Relaxed crystal structures

TlCu5Se3 (P42/mnm), relaxed in r2SCAN:
{"group": "P4_2/mnm", "cell": {"a": 12.892, "c": 3.917}, "sites": [["Tl", "4f", 0.103, 0.103, 0], ["Cu", "4g", 0.1863, 0.8137, 0], ["Cu", "8i", 0.0103, 0.3988, 0], ["Cu", "8i", 0.2071, 0.4143, 0], ["Se", "4f", 0.393, 0.393, 0], ["Se", "8i", 0.1775, 0.6133, 0]]}

TlCu3Se2 (C2/m), relaxed in HSE06:
{"group": "C2/m", "cell": {"a": 15.276, "b": 4.007, "c": 8.543, "beta": 111.44}, "sites": [["Tl", "4i", 0.3628, 0, 0.4453], ["Cu", "4i", 0.8118, 0, 0.0513], ["Cu", "4i", 0.4401, 0, 0.0949], ["Cu", "4i", 0.9138, 0, 0.8715], ["Se", "4i", 0.9769, 0, 0.2693], ["Se", "4i", 0.3067, 0, 0.8239]]}

TlCu3Se2 (R3m), relaxed in r2SCAN:
{"group": "R3m", "cell": {"a": 4.07, "c": 25.743}, "sites": [["Tl", "3a", 0, 0, 0.243], ["Cu", "3a", 0, 0, 0.1206], ["Cu", "3a", 0, 0, 0.4067], ["Cu", "3a", 0, 0, 0.7091], ["Se", "3a", 0, 0, 0.0206], ["Se", "3a", 0, 0, 0.4972]]}

KCu3Se2 (R3m), relaxed in r2SCAN:
{"group": "R3m", "cell": {"a": 4.093, "c": 24.87}, "sites": [["K", "3a", 0, 0, 0.243], ["Cu", "3a", 0, 0, 0.1128], ["Cu", "3a", 0, 0, 0.3951], ["Cu", "3a", 0, 0, 0.698], ["Se", "3a", 0, 0, 0.0051], ["Se", "3a", 0, 0, 0.4872]]}

TlCu4Se3 (Pnnm), relaxed in r2SCAN:
{"group": "Pnnm", "cell": {"a": 12.806, "b": 12.504, "c": 3.916}, "sites": [["Tl", "4g", 0.1226, 0.1054, 0], ["Cu", "4g", 0.1807, 0.8037, 0], ["Cu", "4g", 0.0342, 0.4014, 0], ["Cu", "4g", 0.2224, 0.4117, 0], ["Cu", "4g", 0.4138, 0.1857, 0], ["Se", "4g", 0.4038, 0.3792, 0], ["Se", "4g", 0.1494, 0.5943, 0], ["Se", "4g", 0.6253, 0.1782, 0]]}

TlCu5Se3 (P4/mmm), relaxed in r2SCAN:
{"group": "P4/mmm", "cell": {"a": 3.906, "c": 10.544}, "sites": [["Tl", "1a", 0, 0, 0], ["Cu", "1d", 0.5, 0.5, 0.5], ["Cu", "4i", 0, 0.5, 0.3273], ["Se", "1b", 0, 0, 0.5], ["Se", "2h", 0.5, 0.5, 0.1903]]}

Tl2Cu11Se7 (I4/mmm), relaxed in r2SCAN:
{"group": "I4/mmm", "cell": {"a": 3.913, "c": 47.991}, "sites": [["Tl", "4e", 0, 0, 0.3208], ["Cu", "2b", 0, 0, 0.5], ["Cu", "8g", 0, 0.5, 0.0376], ["Cu", "8g", 0, 0.5, 0.106], ["Cu", "4d", 0, 0.5, 0.25], ["Se", "2a", 0, 0, 0], ["Se", "4e", 0, 0, 0.431], ["Se", "4e", 0, 0, 0.1341], ["Se", "4e", 0, 0, 0.2188]]}

Cu2Se (Fm-3m), relaxed in r2SCAN:
{"group": "Fm-3m", "cell": {"a": 5.775}, "sites": [["Se", "4a", 0, 0, 0], ["Cu", "8c", 0.25, 0.25, 0.25]]}

Tl2Cu9Se6 (P422), relaxed in r2SCAN:
{"group": "P422", "cell": {"a": 5.517, "c": 10.481}, "sites": [["Tl", "2e", 0.5, 0, 0], ["Cu", "1b", 0, 0, 0.5], ["Cu", "8p", 0.2779, 0.2142, 0.3296], ["Se", "2f", 0.5, 0, 0.5], ["Se", "2g", 0, 0, 0.1903], ["Se", "2h", 0.5, 0.5, 0.1996]]}

TlCu5Se3 (P21/m), relaxed in r2SCAN:
{"group": "P2_1/m", "cell": {"a": 8.03, "b": 10.752, "c": 8.226, "beta": 103.91}, "sites": [["Tl", "2e", 0.117, 0.25, 0.0154], ["Tl", "2e", 0.6341, 0.25, 0.017], ["Cu", "2e", 0.2944, 0.25, 0.698], ["Cu", "2e", 0.795, 0.25, 0.6721], ["Cu", "4f", 0.0406, 0.0974, 0.6233], ["Cu", "4f", 0.2255, 0.1329, 0.4126], ["Cu", "4f", 0.2653, 0.5751, 0.5511], ["Cu", "4f", 0.483, 0.6028, 0.3764], ["Se", "2e", 0.4874, 0.25, 0.3866], ["Se", "2e", 0.9529, 0.25, 0.3908], ["Se", "4f", 0.1845, 0.544, 0.2239], ["Se", "4f", 0.3232, 0.0454, 0.8011]]}

TlCu5Se3 (P21/m), relaxed in PBEsol:
{"group": "P2_1/m", "cell": {"a": 7.911, "b": 10.582, "c": 8.046, "beta": 104.18}, "sites": [["Tl", "2e", 0.1055, 0.25, 0.0145], ["Tl", "2e", 0.6264, 0.25, 0.0146], ["Cu", "2e", 0.2715, 0.25, 0.6979], ["Cu", "2e", 0.8021, 0.25, 0.6751], ["Cu", "4f", 0.0304, 0.0824, 0.6297], ["Cu", "4f", 0.2072, 0.1305, 0.4113], ["Cu", "4f", 0.2803, 0.5768, 0.5557], ["Cu", "4f", 0.4904, 0.6108, 0.3721], ["Se", "2e", 0.4758, 0.25, 0.3803], ["Se", "2e", 0.939, 0.25, 0.3963], ["Se", "4f", 0.1962, 0.5418, 0.2144], ["Se", "4f", 0.3203, 0.0445, 0.8104]]}

TlCu5Se3 (P1), relaxed in r2SCAN:
{"group": "P1", "cell": {"a": 5.829, "b": 5.779, "c": 9.971, "alpha": 92.28, "beta": 89.07, "gamma": 90.52}, "sites": [["Tl", "1a", 0.5, 0, 0], ["Tl", "1a", -0.0172, 0.5144, 0.0166], ["Se", "1a", 0.6031, -0.0068, 0.4938], ["Se", "1a", 0.9989, 0.5118, 0.4921], ["Se", "1a", 0.0308, 0.0462, 0.211], ["Se", "1a", 0.4657, 0.4932, 0.184], ["Se", "1a", 0.0408, -0.0189, 0.8014], ["Se", "1a", 0.4559, 0.5008, 0.7896], ["Cu", "1a", 0.0285, 0.9287, 0.4486], ["Cu", "1a", 0.3686, 0.6836, 0.3939], ["Cu", "1a", 0.1794, 0.2409, 0.6319], ["Cu", "1a", 0.5674, 0.4089, 0.5537], ["Cu", "1a", 0.3233, 0.223, 0.3693], ["Cu", "1a", 0.7365, 0.7789, 0.2486], ["Cu", "1a", 0.7629, 0.3371, 0.3133], ["Cu", "1a", 0.3339, 0.8228, 0.6433], ["Cu", "1a", 0.7883, 0.279, 0.7652], ["Cu", "1a", 0.7816, 0.7125, 0.6935]]}

Tl2Cu9Se6 (P21/m), relaxed in r2SCAN:
{"group": "P2_1/m", "cell": {"a": 7.905, "b": 10.803, "c": 8.129, "beta": 103.61}, "sites": [["Tl", "2e", 0.1133, 0.25, 0.0212], ["Tl", "2e", 0.6452, 0.25, 0.0076], ["Cu", "2e", 0.2994, 0.25, 0.6982], ["Cu", "4f", 0.0441, 0.1006, 0.6261], ["Cu", "4f", 0.2292, 0.1335, 0.4056], ["Cu", "4f", 0.2604, 0.5776, 0.547], ["Cu", "4f", 0.4813, 0.5999, 0.3749], ["Se", "2e", 0.4964, 0.25, 0.392], ["Se", "2e", 0.9539, 0.25, 0.3955], ["Se", "4f", 0.1838, 0.5475, 0.2321], ["Se", "4f", 0.3237, 0.0442, 0.8015]]}
